Relaxed crystal structures

Na2Er(CO3)(PO4) (P21/m), relaxed in PBE0:
{"group": "P2_1/m", "cell": {"a": 5.173, "b": 6.901, "c": 9.31, "beta": 90.15}, "sites": [["Na", "4f", 0.2461, 0.0063, 0.2086], ["Er", "2e", 0.2131, 0.25, 0.6276], ["C", "2e", 0.2558, 0.25, 0.9165], ["P", "2e", 0.7043, 0.25, 0.4186], ["O", "2e", 0.0321, 0.25, 0.854], ["O", "2e", 0.2849, 0.25, 0.0492], ["O", "2e", 0.4057, 0.25, 0.4115], ["O", "2e", 0.4515, 0.25, 0.828], ["O", "2e", 0.782, 0.25, 0.5801], ["O", "4f", 0.1877, 0.5677, 0.6524]]}

BaBPO5 (P3221), relaxed in PBE0:
{"group": "P3_221", "cell": {"a": 7.146, "c": 6.989}, "sites": [["Ba", "3a", 0.3925, 0, "2/3"], ["B", "3a", 0.9068, 0, "2/3"], ["P", "3b", 0.3877, 0, "1/6"], ["O", "3b", 0.9601, 0, "1/6"], ["O", "6c", 0.1381, 0.3203, 0.9635], ["O", "6c", 0.1425, 0.5685, 0.7008]]}

Na2Sc(CO3)(PO4) (P21/m), relaxed in PBE0:
{"group": "P2_1/m", "cell": {"a": 5.327, "b": 6.672, "c": 9.068, "beta": 91.28}, "sites": [["Na", "4f", 0.2389, -0.0007, 0.2847], ["Sc", "2e", 0.2107, 0.25, 0.8619], ["C", "2e", 0.2676, 0.25, 0.5818], ["P", "2e", 0.719, 0.25, 0.072], ["O", "2e", 0.0481, 0.25, 0.6402], ["O", "2e", 0.3019, 0.25, 0.4469], ["O", "2e", 0.4293, 0.25, 0.0539], ["O", "2e", 0.453, 0.25, 0.6789], ["O", "2e", 0.8335, 0.25, 0.9167], ["O", "4f", 0.1944, 0.562, 0.8451]]}

Rb2BaO2 (P21/c), relaxed in PBE0:
{"group": "P2_1/c", "cell": {"a": 9.841, "b": 7.455, "c": 7.174, "beta": 93.88}, "sites": [["Rb", "4e", 0.0127, 0.2512, 0.0168], ["Rb", "4e", 0.3221, 0.6508, 0.4217], ["Ba", "4e", 0.3635, 0.1153, 0.355], ["O", "4e", 0.1509, 0.5408, 0.7376], ["O", "4e", 0.4461, 0.1001, 0.703]]}

Rb2BaO2 (Pbcn), relaxed in PBE0:
{"group": "Pbcn", "cell": {"a": 10.67, "b": 6.785, "c": 7.163}, "sites": [["Ba", "4c", 0, 0.0321, 0.25], ["Rb", "8d", 0.3436, 0.0855, 0.1049], ["O", "8d", 0.1068, 0.2046, 0.97]]}

AgIn2AsTe2 (I-4m2), relaxed in PBE0:
{"group": "I-4m2", "cell": {"a": 4.443, "c": 19.492}, "sites": [["Ag", "2a", 0, 0, 0], ["In", "4e", 0, 0, 0.3256], ["As", "2c", 0, 0.5, 0.25], ["Te", "4f", 0, 0.5, 0.5866]]}

Li2O2 (P63/mmc), relaxed in PBE0:
{"group": "P6_3/mmc", "cell": {"a": 3.116, "c": 7.606}, "sites": [["Li", "2a", 0, 0, 0], ["Li", "2c", "1/3", "2/3", 0.25], ["O", "4f", "1/3", "2/3", 0.6517]]}

Li2O2 (P63/mmc), relaxed in r2SCAN:
{"group": "P6_3/mmc", "cell": {"a": 3.112, "c": 7.595}, "sites": [["Li", "2a", 0, 0, 0], ["Li", "2c", "1/3", "2/3", 0.25], ["O", "4f", "1/3", "2/3", 0.6494]]}
